Relaxed surfaces of Nb2Tc2C3 (C2/m)

Miller indices refer to the conventional cell with roughly a = 10.4 Å, b = 3.0 Å, c = 5.3 Å, beta = 106.5°. A slab's termination, or an adsorbate's site, needn't be the most stable one. Unless it was free, the lattice is the bulk crystal's, which may come from another functional.

A (31-1) slab (15 C, 10 Nb and 10 Tc atoms), relaxed in PBEsol:
35
Lattice="6.1247 0 0 2.5278 5.976 0 0 0 24.1961" pbc="T T F"
C 5.864 3.058 7.528
C 0.009 0.008 7.552
C 2.811 2.911 7.575
Nb 4.22 4.51 7.736
Nb 4.41 1.48 7.78
Tc 1.166 1.653 7.779
Tc 7.483 4.38 7.94
Tc 5.794 3.127 9.715
C 4.232 4.486 9.782
Nb 0.175 0.15 9.876
C 4.524 1.486 9.863
Nb 2.748 2.812 9.876
C 7.384 4.459 9.897
Tc 5.823 5.81 10.112
Tc 4.2 4.581 11.849
C 2.697 5.969 12.046
Nb 4.717 1.56 12.081
C 2.993 2.929 12.098
Nb 7.394 4.299 12.115
C 5.817 5.866 12.15
Tc 1.786 1.278 12.347
Tc 0.164 0.049 14.084
C 4.727 1.4 14.299
Nb 3.238 3.047 14.32
C 7.587 4.373 14.333
Nb 5.812 5.709 14.32
C 1.754 1.372 14.415
Tc 6.317 2.732 14.482
Tc 4.628 1.479 16.257
Tc 4.82 4.206 16.418
Nb 7.701 4.379 16.416
Nb 1.766 1.348 16.461
C 3.176 2.948 16.621
C 5.978 5.851 16.644
C 6.247 2.801 16.668

A (001) slab (9 C, 6 Nb and 6 Tc atoms), relaxed in PBEsol:
21
Lattice="3.0968 0 0 1.5484 5.2031 0 0 0 28.4507" pbc="T T F"
Tc 3.097 2.519 7.532
C 1.548 3.758 7.706
Nb 3.097 5.146 8.429
C 3.097 1.438 9.14
Nb 1.548 2.874 9.877
C 3.097 4.331 10.417
Tc 3.097 0.409 10.901
Tc 3.097 3.994 12.479
C 3.097 0.038 12.974
Nb 1.548 1.506 13.473
C 3.097 2.939 14.225
Nb 1.548 4.371 14.978
C 1.548 0.636 15.477
Tc 3.097 1.883 15.972
Tc 1.548 0.265 17.549
C 3.097 1.546 18.034
Nb 1.548 3.004 18.573
C 3.097 4.439 19.311
Nb 3.097 0.731 20.022
C 1.548 2.119 20.745
Tc 3.097 3.358 20.919

A (201) slab (12 C, 8 Nb and 8 Tc atoms), relaxed in PBEsol:
28
Lattice="3.0968 0 0 1.5484 8.3836 0 0 0 26.4413" pbc="T T F"
Tc 3.097 0.05 7.474
C 3.097 7.19 7.664
C 3.097 4.265 8.453
Nb 1.548 5.809 8.451
Nb 1.548 2.75 8.816
C 3.097 1.15 9.114
Tc 3.097 8.214 9.602
Tc 3.097 4.456 10.588
C 1.548 3.131 10.899
Nb 3.097 1.642 11.312
C 1.548 0.077 11.627
Nb 1.548 6.876 11.881
C 3.097 5.399 12.431
Tc 1.548 4.102 12.767
Tc 1.548 0.343 13.674
C 1.548 7.43 14.01
Nb 3.097 5.953 14.56
C 1.548 4.368 14.815
Nb 3.097 2.803 15.129
C 1.548 1.314 15.542
Tc 1.548 8.373 15.853
Tc 1.548 4.614 16.839
C 3.097 3.296 17.327
Nb 1.548 1.695 17.625
C 3.097 0.18 17.988
Nb 3.097 7.019 17.991
C 1.548 5.639 18.777
Tc 3.097 4.395 18.967

A (101) slab (18 C, 12 Nb and 12 Tc atoms), relaxed in PBEsol:
42
Lattice="3.0968 0 0 0 12.9148 0 0 0 25.2409" pbc="T T F"
C 1.548 1.679 7.42
C 1.548 8.293 7.362
Nb 0 9.928 7.521
C 1.548 11.517 7.479
Tc 0 2.958 7.563
Tc 0 7.039 7.595
Nb 0 0.133 7.824
C 0 3.514 9.47
Nb 1.548 5.059 9.452
C 0 6.69 9.52
Tc 1.548 2.146 9.564
Nb 1.548 8.289 9.632
C 0 9.826 9.612
Tc 1.548 11.21 9.585
Nb 0 0.305 11.435
C 1.548 1.913 11.592
C 1.548 5.076 11.612
Tc 0 6.427 11.563
Tc 0 10.325 11.608
C 1.548 11.66 11.611
Nb 0 3.506 11.724
Nb 1.548 8.439 13.517
C 0 0.285 13.63
Tc 1.548 1.62 13.633
C 0 6.87 13.629
C 0 10.032 13.649
Tc 1.548 5.518 13.678
Nb 1.548 11.64 13.806
C 1.548 2.119 15.629
Nb 0 3.656 15.609
Tc 0 0.735 15.656
C 1.548 5.255 15.721
Tc 0 9.8 15.676
Nb 0 6.886 15.789
C 1.548 8.431 15.771
Nb 1.548 11.812 17.417
Tc 1.548 4.906 17.646
Nb 1.548 2.017 17.72
Tc 1.548 8.987 17.678
C 0 0.428 17.762
C 0 10.266 17.82
C 0 3.653 17.878
